Relaxed structures from a DFT study of these cases:
- an O vacancy with added H near the interface of amorphous HfO2 on amorphous InGa3Zn2O8
- an O vacancy near the interface of amorphous HfO2 on amorphous InGa3Zn2O8

They can include metastable forms and reference structures, such as a clean host or a free molecule. Learned potentials proposed many of the starting structures, and made any amorphous part.

A periodic cell (Ga30HHf40In10O159Zn20, charge +3), relaxed in HSE06:
260
Lattice="11 0 0 0 11 0 0 0 25.96" pbc="T T T"
O 6.279 8.46 0.034
O 0.559 1.312 0.35
Ga 0.796 4.84 0.258
O 4.344 0.015 0.649
Ga 1.806 9.323 0.572
O 4.397 5.863 0.654
O 0.59 7.971 0.792
O 3.474 8.515 0.911
Zn 4.8 1.941 1.012
O 10.241 5.824 0.979
In 9.664 2.443 1.071
O 7.711 9.997 1.337
O 1.821 5.505 1.7
Zn 7.257 0.84 1.759
O 7.127 5.811 1.793
Zn 7.075 7.957 1.8
In 9.785 9.855 1.84
O 1.008 10.359 1.908
Ga 1.386 1.303 2.098
O 3.147 2.038 2.137
Ga 4.534 9.777 2.09
O 6.296 2.523 2.192
O 0.59 3.049 2.309
Ga 0.54 6.784 2.296
O 9.045 7.823 2.282
In 3.497 6.778 2.435
O 9.351 0.895 2.482
Ga 8.903 5.633 2.524
O 8.934 3.744 2.562
Zn 2.631 3.845 2.679
Zn 5.971 4.433 2.7
O 5.248 8.076 2.878
O 5.771 0.012 3.052
O 1.748 7.872 3.15
O 4.205 4.932 3.369
O 3.332 10.189 3.411
Zn 4.045 1.011 3.647
O 10.597 5.821 3.56
Zn 7.793 2.707 3.716
Ga 1.533 9.676 3.704
Ga 0.156 4.076 3.813
O 1.212 0.775 4.024
O 10.345 9.662 3.972
O 8.191 6.149 4.248
In 10.153 0.799 4.502
O 1.877 4.262 4.537
In 9.1 7.999 4.464
Ga 6.769 10.666 4.527
O 6.519 3.782 4.724
Ga 5.513 7.868 4.723
O 7.152 8.905 4.703
O 8.055 1.037 4.903
O 3.506 6.939 4.886
O 10.252 2.975 4.975
Ga 3.389 5.108 5.136
O 3.748 1.903 5.263
Ga 7.276 5.243 5.506
O 1.738 9.404 5.587
O 5.955 6.46 5.78
In 2.007 1.123 6.008
Zn 5.105 2.999 5.99
O 6.03 0.216 6.113
Ga 2.86 8.097 6.129
O 4.669 8.703 6.339
O 9.821 7.937 6.417
O 10.953 0.311 6.497
Ga 10.57 3.437 6.723
Zn 0.126 9.318 6.668
Ga 7.575 1.205 6.783
O 4.046 4.559 6.781
O 8.181 5.099 7.097
O 10.778 5.189 7.159
Ga 4.915 10.324 7.2
O 6.399 2.518 7.334
O 1.113 2.565 7.279
O 9.21 2.319 7.441
O 3.232 0.001 7.48
Ga 9.322 6.532 7.493
Zn 5.776 7.283 7.477
O 8.509 10.759 7.593
O 2.19 7.503 7.74
Ga 10.072 0.723 8.103
O 7.596 7.525 8.198
Zn 1.095 5.92 8.251
Ga 7.769 9.334 8.51
In 7.851 3.633 8.629
O 0.586 9.831 8.643
Ga 4.317 4.76 8.659
O 5.998 9.965 8.659
Zn 1.915 2.688 8.93
O 4.661 6.691 8.956
Ga 2.369 10.358 8.968
Zn 5.522 1.865 9.052
O 3.867 2.993 9.135
O 10.383 6.931 9.11
O 6.123 4.617 9.348
O 7.38 1.793 9.519
Ga 2.959 7.441 9.481
O 2.482 5.556 9.658
O 3.553 9.204 9.815
O 10.096 1.044 9.941
O 9.358 4.211 9.94
Ga 10.842 8.682 9.9
O 9.033 9.262 9.918
O 2.054 0.825 9.983
In 6.46 6.431 10.249
O 4.931 0.725 10.502
Ga 9.742 5.876 10.527
Ga 5.184 9.921 10.524
O 1.399 7.884 10.643
O 1.409 3.252 10.7
Ga 8.376 1.067 10.776
O 6.332 8.469 10.788
Zn 0.585 0.345 11.083
In 3.46 2.034 11.125
O 8.35 6.815 11.204
Ga 8.076 8.699 11.425
In 10.517 3.105 11.52
Ga 2.037 4.904 11.464
O 0.018 5.292 11.72
O 3.675 3.998 11.842
O 10.974 9.595 11.827
O 7.731 10.672 11.77
O 8.724 2.299 12.074
O 5.618 6.168 12.151
Ga 1.091 8.093 12.496
O 5.127 9.813 12.619
O 0.238 1.301 12.765
O 2.151 6.375 12.814
O 3.055 1.112 12.906
Ga 4.97 4.67 12.888
Zn 5.685 7.846 13.016
O 7.659 8.573 13.338
Zn 10.227 10.682 13.311
O 1.178 3.763 13.366
O 10.617 7.394 13.432
Zn 7.837 3.122 13.476
Zn 3.529 10.312 13.547
Hf 6.936 10.421 13.644
O 5.966 3.352 13.758
Hf 0.057 5.426 13.848
O 9.367 4.296 13.96
O 2.167 8.727 13.986
Hf 1.723 2.02 14.069
O 8.617 0.126 14.434
O 4.194 5.202 14.522
Zn 9.155 7.768 14.62
Hf 3.06 6.842 14.669
O 4.89 7.848 14.819
O -0.001 10.431 15.097
O 1.451 5.725 15.324
O 2.87 10.984 15.278
O 5.802 10.496 15.351
O 8.243 2.426 15.506
O 3.024 2.902 15.531
O 0.486 1.924 15.721
Hf 5.041 3.704 15.653
O 9.9 6.125 15.691
Hf 9.761 0.879 16.019
H 7.442 2.164 16.003
Hf 8.809 4.456 15.983
O 6.843 4.996 15.963
O 7.964 8.189 16.041
Hf 1.443 9.476 16.02
Hf 6.004 8.629 16.38
O 2.543 7.676 16.561
Hf 4.213 0.376 16.704
O 5.555 1.95 16.657
O 10.9 8.212 16.819
O 10.748 4.095 16.963
Hf 1.633 3.058 17.122
Hf 0.566 6.279 17.093
O 4.523 9.529 17.425
O 4.899 4.343 17.522
O 9.723 10.456 17.467
O 2.148 10.45 17.626
O 5.377 7.169 17.651
O 9.4 1.876 17.826
Hf 8.978 8.539 17.831
O 8.267 4.277 17.899
O 3.213 2.024 17.965
O 1.974 4.883 17.971
Hf 6.622 5.548 18.04
O 7.152 9.623 18.04
Hf 3.533 7.945 18.46
O 0.825 1.811 18.611
O 8.082 6.87 18.67
Hf 5.069 2.792 18.836
Hf 9.971 3.646 18.924
O 10.623 5.748 18.892
O 4.658 0.596 19.046
O 1.558 7.511 18.98
Hf 10.056 0.509 19.177
Hf 2.469 0.552 19.326
Hf 6.535 10.863 19.496
O 10.029 8.409 19.578
O 6.763 1.957 19.7
O 6.11 4.549 19.716
O 3.738 6.306 19.668
Hf 1.66 5.607 19.944
O 3.257 9.383 19.983
O 0.715 10.693 20.049
O 8.453 10.774 20.212
O 0.66 3.891 20.312
O 8.807 4.494 20.35
O 9.799 2.073 20.463
O 4.16 3.274 20.548
Hf 9.362 6.484 20.476
Hf 0.832 8.73 20.583
O 2.314 1.601 21.129
O 6.151 9.827 21.102
Hf 7.375 3.334 21.236
Hf 4.623 5.327 21.328
O 0.328 6.758 21.262
O 7.983 7.702 21.333
Hf 0.469 2.31 21.562
O 2.546 5.548 21.759
Hf 4.259 9.064 21.892
Hf 8.223 9.607 21.932
O 5.189 7.209 21.987
O 10.337 9.449 21.997
O 6.532 4.935 22.13
O 2.229 8.414 22.118
Hf 4.048 2.123 22.277
O 4.106 0.027 22.48
O 6.073 2.163 22.474
O 9.079 5.783 22.485
O 8.501 2.934 22.91
O 4.125 4.06 23.013
Hf 7.228 6.693 23.019
O 0.348 3.495 23.125
Hf 1.561 6.73 23.134
O 0.444 0.948 23.231
O 7.314 8.697 23.577
O 8.767 10.755 23.551
Hf 9.533 4.428 23.923
Hf 10.758 10.145 23.852
O 0.291 8.171 23.998
O 4.263 8.973 23.978
O 3.1 1.729 24.12
Hf 7.038 2.229 24.4
O 3.086 6.433 24.363
O 0.26 5.778 24.545
O 5.789 6.021 24.505
O 6.048 0.314 24.598
Hf 3.912 10.87 24.594
Hf 1.172 2.239 24.692
O 8.475 6.424 24.778
Hf 4.078 4.581 24.954
O 1.889 10.248 24.952
O 7.999 3.867 25.173
Hf 7.521 10.042 25.204
O 5.367 3.039 25.393
Hf 4.644 7.521 25.364
O 10.608 3.502 25.527
O 2.261 3.854 25.496
Hf 10.149 7.345 25.456
O 9.642 9.417 25.566
O 8.144 1.24 25.841
Zn 7.104 5.405 25.905

A periodic cell (Ga30HHf40In10O159Zn20, charge +3), relaxed in HSE06:
260
Lattice="11 0 0 0 11 0 0 0 25.96" pbc="T T T"
O 6.28 8.461 0.039
Ga 0.794 4.844 0.267
O 0.554 1.31 0.355
Ga 1.805 9.32 0.581
O 4.347 0.016 0.655
O 4.395 5.864 0.662
O 0.604 7.955 0.786
O 3.476 8.517 0.917
Zn 4.796 1.943 1.02
O 10.237 5.823 0.987
In 9.657 2.447 1.078
O 7.705 9.999 1.346
O 1.819 5.504 1.71
Zn 7.252 0.842 1.769
O 7.124 5.815 1.798
Zn 7.074 7.958 1.805
In 9.779 9.862 1.849
O 1 10.355 1.912
Ga 1.379 1.303 2.104
O 3.14 2.037 2.139
Ga 4.533 9.778 2.098
O 6.292 2.525 2.197
O 0.582 3.049 2.314
Ga 0.536 6.783 2.303
O 9.047 7.825 2.283
In 3.493 6.779 2.444
O 9.345 0.899 2.489
Ga 8.9 5.634 2.531
O 8.927 3.746 2.567
Zn 2.629 3.843 2.685
Zn 5.969 4.435 2.709
O 5.246 8.077 2.881
O 5.765 0.014 3.059
O 1.742 7.876 3.151
O 4.2 4.931 3.373
O 3.326 10.19 3.413
O 10.593 5.821 3.567
Zn 4.039 1.011 3.651
Zn 7.791 2.709 3.726
Ga 1.527 9.679 3.709
Ga 0.153 4.076 3.819
O 1.207 0.776 4.027
O 10.338 9.666 3.978
O 8.185 6.152 4.253
In 10.147 0.802 4.51
O 1.873 4.259 4.54
In 9.095 8.002 4.467
Ga 6.764 10.67 4.534
O 6.514 3.787 4.726
Ga 5.512 7.872 4.725
O 7.148 8.909 4.706
O 8.049 1.041 4.909
O 3.499 6.937 4.883
O 10.244 2.977 4.979
Ga 3.384 5.106 5.14
O 3.741 1.909 5.263
Ga 7.271 5.245 5.513
O 1.729 9.402 5.588
O 5.95 6.463 5.781
In 2.001 1.134 6.013
Zn 5.101 3.001 5.993
O 6.02 0.222 6.115
Ga 2.853 8.095 6.127
O 4.661 8.707 6.335
O 9.811 7.939 6.419
O 10.951 0.316 6.498
Ga 10.561 3.437 6.728
Zn 0.118 9.319 6.668
Ga 7.567 1.207 6.792
O 4.042 4.561 6.782
O 8.174 5.097 7.104
O 10.772 5.191 7.159
Ga 4.904 10.327 7.199
O 6.393 2.524 7.336
O 1.11 2.576 7.28
O 9.204 2.317 7.444
O 3.222 0.003 7.479
Ga 9.318 6.531 7.493
Zn 5.762 7.289 7.475
O 8.503 10.751 7.582
O 2.186 7.5 7.738
Ga 10.063 0.716 8.105
O 7.583 7.521 8.202
Zn 1.088 5.923 8.252
Ga 7.76 9.333 8.509
In 7.847 3.627 8.639
O 0.577 9.832 8.635
Ga 4.308 4.759 8.661
O 5.989 9.962 8.654
Zn 1.891 2.694 8.941
O 4.655 6.69 8.953
Ga 2.358 10.36 8.967
Zn 5.514 1.869 9.054
O 3.853 2.993 9.136
O 10.377 6.938 9.104
O 6.114 4.61 9.353
O 7.377 1.771 9.503
Ga 2.954 7.441 9.479
O 2.479 5.554 9.658
O 3.546 9.205 9.809
O 10.085 1.032 9.936
O 9.353 4.218 9.944
Ga 10.832 8.692 9.897
O 9.023 9.268 9.916
O 2.039 0.825 9.981
In 6.47 6.436 10.226
O 4.924 0.723 10.5
Ga 9.741 5.884 10.524
Ga 5.177 9.918 10.519
O 1.391 7.892 10.634
O 1.389 3.251 10.711
Ga 8.37 1.058 10.775
O 6.326 8.468 10.78
Zn 0.569 0.367 11.092
In 3.448 2.028 11.118
O 8.35 6.824 11.195
Ga 8.067 8.699 11.424
Ga 2.028 4.908 11.464
In 10.494 3.135 11.554
O 0.035 5.322 11.704
O 10.968 9.604 11.821
O 7.714 10.664 11.774
O 3.661 3.985 11.854
O 8.705 2.298 12.059
O 5.62 6.16 12.124
Ga 1.075 8.098 12.485
O 5.107 9.795 12.609
O 0.217 1.309 12.781
Ga 5.002 4.648 12.844
O 2.157 6.393 12.805
O 3.032 1.1 12.893
Zn 5.675 7.829 13.005
O 7.636 8.549 13.34
Zn 10.212 10.673 13.319
O 1.157 3.776 13.361
O 10.606 7.418 13.437
Zn 3.501 10.297 13.506
Zn 7.893 3.018 13.567
Hf 6.923 10.399 13.646
O 5.973 3.334 13.756
Hf 0.042 5.451 13.842
O 9.328 4.411 13.869
O 2.138 8.727 13.989
Hf 1.717 2.037 14.056
O 8.593 0.077 14.438
O 4.223 5.236 14.49
Zn 9.119 7.713 14.624
Hf 3.045 6.865 14.66
O 4.885 7.857 14.816
O 10.992 10.463 15.098
O 2.861 10.946 15.246
O 1.468 5.721 15.319
O 8.434 2.446 15.438
O 5.783 10.494 15.371
O 3.071 2.906 15.506
Hf 5.053 3.796 15.593
O 0.535 1.929 15.73
O 9.917 6.093 15.691
Hf 9.732 0.956 16
Hf 8.808 4.366 15.955
O 6.836 4.984 15.956
Hf 1.397 9.473 16.013
O 7.951 8.162 16.058
H 6.537 1.646 16.347
Hf 6 8.609 16.388
O 5.638 1.881 16.622
O 2.536 7.685 16.559
Hf 4.136 0.296 16.689
O 10.885 8.208 16.825
O 10.776 4.087 16.968
Hf 1.666 3.056 17.112
Hf 0.551 6.257 17.079
O 4.518 9.509 17.449
O 4.937 4.26 17.52
O 9.675 10.476 17.468
O 5.367 7.135 17.634
O 2.182 10.467 17.597
Hf 8.975 8.552 17.835
O 9.433 1.896 17.853
O 3.284 1.98 17.898
O 8.288 4.295 17.893
O 1.989 4.88 17.974
Hf 6.646 5.529 18.042
O 7.126 9.619 18.051
Hf 3.525 7.921 18.463
O 0.886 1.822 18.612
O 8.073 6.874 18.688
Hf 5.057 2.794 18.913
Hf 9.988 3.652 18.926
O 10.631 5.748 18.899
O 1.558 7.51 18.988
O 4.655 0.607 19.137
Hf 10.058 0.503 19.174
Hf 2.478 0.556 19.334
Hf 6.533 10.857 19.52
O 10.027 8.411 19.582
O 6.771 1.965 19.707
O 6.102 4.551 19.734
O 3.74 6.293 19.674
Hf 1.66 5.606 19.947
O 3.257 9.365 19.985
O 0.728 10.676 20.015
O 8.454 10.777 20.219
O 0.668 3.892 20.323
O 8.81 4.492 20.35
O 9.82 2.067 20.469
Hf 9.361 6.486 20.475
O 4.124 3.292 20.567
Hf 0.836 8.726 20.588
O 2.316 1.592 21.138
O 6.16 9.823 21.127
Hf 7.387 3.343 21.252
Hf 4.622 5.339 21.349
O 0.326 6.76 21.268
O 7.992 7.705 21.348
Hf 0.474 2.316 21.574
O 2.545 5.558 21.768
Hf 4.256 9.066 21.898
Hf 8.233 9.609 21.943
O 5.189 7.215 21.995
O 10.348 9.466 21.999
O 6.533 4.937 22.143
O 2.227 8.419 22.132
Hf 4.043 2.118 22.298
O 4.104 0.025 22.492
O 6.067 2.168 22.475
O 9.078 5.776 22.487
O 8.502 2.932 22.922
O 4.123 4.061 23.025
Hf 7.236 6.695 23.03
O 0.347 3.5 23.136
Hf 1.558 6.733 23.143
O 0.451 0.951 23.24
O 7.33 8.696 23.591
O 8.775 10.758 23.563
Hf 9.533 4.433 23.936
Hf 10.764 10.149 23.863
O 0.278 8.171 23.999
O 4.265 8.972 23.985
O 3.101 1.728 24.133
Hf 7.035 2.229 24.408
O 3.085 6.435 24.37
O 5.79 6.022 24.513
O 6.047 0.314 24.601
O 0.259 5.78 24.555
Hf 3.911 10.865 24.606
Hf 1.169 2.243 24.704
O 8.478 6.413 24.783
Hf 4.075 4.584 24.965
O 1.888 10.243 24.959
O 7.999 3.863 25.185
Hf 7.522 10.046 25.214
O 5.365 3.04 25.399
Hf 4.645 7.522 25.373
O 10.607 3.503 25.537
O 2.259 3.856 25.506
Hf 10.145 7.349 25.467
O 9.645 9.42 25.581
O 8.139 1.239 25.849
Zn 7.102 5.4 25.913

A periodic cell (Ga30Hf40In10O160Zn20), relaxed in r2SCAN:
260
Lattice="11 0 0 0 11 0 0 0 25.96" pbc="T T T"
O 6.267 8.441 0.009
O 0.566 1.324 0.327
Ga 0.783 4.811 0.279
Ga 1.804 9.334 0.549
O 4.33 0.018 0.63
O 4.39 5.836 0.637
O 0.578 7.982 0.771
O 3.466 8.507 0.897
Zn 4.811 1.939 1.006
In 9.639 2.443 1.048
O 10.233 5.811 0.972
O 7.679 10.004 1.316
O 1.823 5.519 1.688
Zn 7.256 0.847 1.765
O 7.105 5.815 1.774
Zn 7.064 7.967 1.793
In 9.778 9.86 1.818
O 1.015 10.37 1.879
Ga 1.385 1.319 2.079
O 3.151 2.05 2.106
Ga 4.536 9.779 2.078
O 6.309 2.533 2.155
O 9.036 7.817 2.222
O 0.588 3.091 2.267
Ga 0.542 6.8 2.287
O 9.341 0.897 2.459
O 8.929 3.757 2.545
Ga 8.888 5.646 2.502
In 3.506 6.774 2.452
Zn 2.645 3.846 2.677
Zn 5.982 4.424 2.708
O 5.264 8.08 2.86
O 5.771 0.019 3.034
O 1.748 7.886 3.139
O 4.215 4.916 3.363
O 3.332 10.2 3.396
Zn 4.062 1.02 3.634
O 10.585 5.853 3.558
Zn 7.825 2.711 3.726
Ga 1.526 9.69 3.697
Ga 0.148 4.095 3.802
O 10.378 9.654 3.936
O 1.218 0.802 3.987
O 8.157 6.16 4.214
In 10.163 0.795 4.513
O 1.873 4.279 4.513
In 9.141 7.982 4.459
Ga 6.781 10.669 4.514
O 6.525 3.78 4.7
Ga 5.545 7.867 4.723
O 7.183 8.905 4.677
O 8.065 1.049 4.888
O 3.518 6.932 4.86
O 10.228 2.997 4.958
Ga 3.402 5.092 5.144
O 3.753 1.972 5.206
Ga 7.289 5.235 5.505
O 1.761 9.418 5.579
O 5.967 6.454 5.793
In 2.035 1.138 6
Zn 5.128 2.996 5.993
O 6.034 0.237 6.092
Ga 2.884 8.097 6.12
O 4.696 8.705 6.327
O 9.87 7.937 6.409
O 10.989 0.311 6.493
Ga 10.573 3.456 6.717
Zn 0.164 9.313 6.697
Ga 7.6 1.207 6.785
O 4.061 4.55 6.785
O 8.209 5.08 7.084
O 10.798 5.22 7.119
Ga 4.941 10.328 7.199
O 6.422 2.529 7.334
O 1.144 2.615 7.254
O 9.24 2.317 7.45
O 3.263 0.03 7.472
Ga 9.337 6.543 7.504
Zn 5.822 7.288 7.497
O 8.544 10.757 7.581
O 2.216 7.505 7.737
Ga 10.112 0.716 8.117
Zn 1.133 5.902 8.221
O 7.658 7.517 8.176
Ga 7.81 9.329 8.519
In 7.875 3.639 8.645
O 6.034 9.966 8.65
Ga 4.331 4.745 8.67
O 0.608 9.817 8.654
Zn 1.94 2.667 8.914
Zn 5.55 1.822 9.039
O 4.707 6.692 8.966
Ga 2.397 10.36 8.953
O 3.895 2.956 9.119
O 10.431 6.918 9.126
O 6.128 4.577 9.403
O 7.415 1.777 9.518
Ga 3.006 7.441 9.478
O 2.533 5.533 9.622
O 3.587 9.209 9.805
O 9.422 4.198 9.945
Ga 10.882 8.655 9.93
O 9.068 9.275 9.938
O 2.075 0.818 9.986
O 10.146 1.047 9.969
In 6.468 6.395 10.32
O 4.992 0.71 10.527
Ga 5.224 9.896 10.516
Ga 9.795 5.866 10.555
O 1.497 3.236 10.715
O 1.463 7.837 10.678
O 6.394 8.457 10.749
Ga 8.405 1.047 10.784
Zn 0.634 0.275 11.097
In 3.509 2.038 11.122
O 8.392 6.787 11.257
Ga 2.1 4.932 11.421
Ga 8.112 8.683 11.445
In 10.595 3.045 11.459
O 0.123 5.279 11.72
O 0.001 9.544 11.843
O 7.714 10.681 11.79
O 3.701 4.012 11.856
O 8.809 2.276 12.078
O 5.583 6.189 12.233
Ga 1.143 8.051 12.529
O 5.109 9.734 12.596
O 0.262 1.193 12.793
O 3.109 1.088 12.892
O 2.223 6.302 12.882
Ga 4.942 4.67 12.973
Zn 5.698 7.835 13.13
Zn 7.901 3.368 13.252
Zn 10.168 10.617 13.304
O 7.642 8.581 13.358
O 1.141 3.669 13.508
O 10.659 7.394 13.488
Zn 3.496 10.234 13.461
Hf 6.88 10.448 13.642
O 6.056 3.357 13.654
O 9.279 4.628 13.841
Hf 0.122 5.421 13.846
O 2.194 8.631 14.03
Hf 1.727 1.891 14.095
O 8.558 0.067 14.461
Zn 9.098 7.709 14.592
O 4.266 5.028 14.692
Hf 3.173 6.727 14.75
O 4.922 7.832 14.937
O 8.642 2.567 15.109
O 10.919 10.368 15.102
O 2.718 10.9 15.128
O 5.632 10.531 15.308
O 1.495 5.714 15.383
O 3.113 2.518 15.643
Hf 5.485 3.5 15.699
O 0.487 1.833 15.778
O 9.91 6.14 15.77
O 7.375 2.267 15.86
O 6.887 5.083 15.934
Hf 9.694 0.873 15.997
Hf 8.834 4.447 15.962
O 7.909 8.211 16.033
Hf 1.402 9.425 15.97
Hf 6.014 8.81 16.482
Hf 3.963 0.483 16.578
O 2.629 7.7 16.605
O 10.921 8.197 16.849
O 10.775 4.077 16.947
O 5.426 1.818 16.995
Hf 0.575 6.257 17.117
Hf 1.633 2.976 17.154
O 4.979 4.313 17.468
O 9.705 10.454 17.482
O 2.177 10.46 17.558
O 5.358 7.298 17.697
O 9.355 1.906 17.795
Hf 8.985 8.526 17.808
O 4.688 9.893 17.765
O 8.277 4.359 17.893
O 1.99 4.81 18.021
Hf 6.602 5.597 18.02
O 7.212 9.641 18.048
O 3.175 1.901 18.092
Hf 3.523 8.017 18.489
O 0.744 1.873 18.666
O 8.06 6.894 18.68
Hf 5.019 2.834 18.899
Hf 9.962 3.66 18.898
O 10.618 5.747 18.89
O 1.545 7.498 18.981
Hf 9.933 0.531 19.169
Hf 2.446 0.508 19.432
Hf 6.331 10.895 19.441
O 6.758 1.999 19.638
O 10.008 8.407 19.573
O 6.075 4.586 19.718
O 3.745 6.402 19.689
O 4.508 0.866 19.881
Hf 1.671 5.593 19.956
O 3.091 9.434 20.015
O 0.606 10.697 20.023
O 8.292 10.816 20.183
O 8.788 4.53 20.334
O 0.594 3.928 20.365
O 9.661 2.115 20.465
O 3.968 3.448 20.516
Hf 9.351 6.497 20.474
Hf 0.814 8.737 20.567
O 6.061 9.765 21.028
O 2.183 1.604 21.169
Hf 7.421 3.298 21.196
Hf 4.634 5.321 21.339
O 0.314 6.765 21.259
O 7.943 7.694 21.313
Hf 0.357 2.332 21.565
O 2.543 5.581 21.774
Hf 4.213 9.043 21.921
Hf 8.133 9.614 21.872
O 5.184 7.21 22.03
O 10.262 9.449 21.965
Hf 4.035 2.068 22.116
O 6.556 4.914 22.121
O 2.187 8.425 22.144
O 6.07 2.149 22.402
O 9.086 5.803 22.488
O 4.058 10.989 22.486
O 8.518 2.925 22.901
O 4.143 4.019 22.981
Hf 7.208 6.687 23.012
O 0.333 3.523 23.123
Hf 1.523 6.726 23.139
O 0.356 0.956 23.226
O 7.256 8.702 23.546
O 8.693 10.768 23.499
Hf 10.676 10.143 23.813
Hf 9.512 4.442 23.93
O 3.083 1.736 24.032
O 0.235 8.172 23.98
O 4.237 8.97 23.99
Hf 7.018 2.215 24.357
O 3.062 6.425 24.354
O 5.769 5.996 24.484
O 6.013 0.316 24.558
O 0.236 5.781 24.556
Hf 3.873 10.891 24.575
Hf 1.169 2.23 24.656
O 8.441 6.422 24.783
Hf 4.067 4.548 24.915
O 1.865 10.258 24.92
O 7.967 3.86 25.16
Hf 7.476 10.042 25.182
O 5.359 3.018 25.366
Hf 4.622 7.499 25.361
O 10.589 3.496 25.505
O 2.247 3.845 25.478
Hf 10.115 7.348 25.464
O 9.591 9.425 25.529
O 8.124 1.225 25.793
Zn 7.055 5.384 25.902
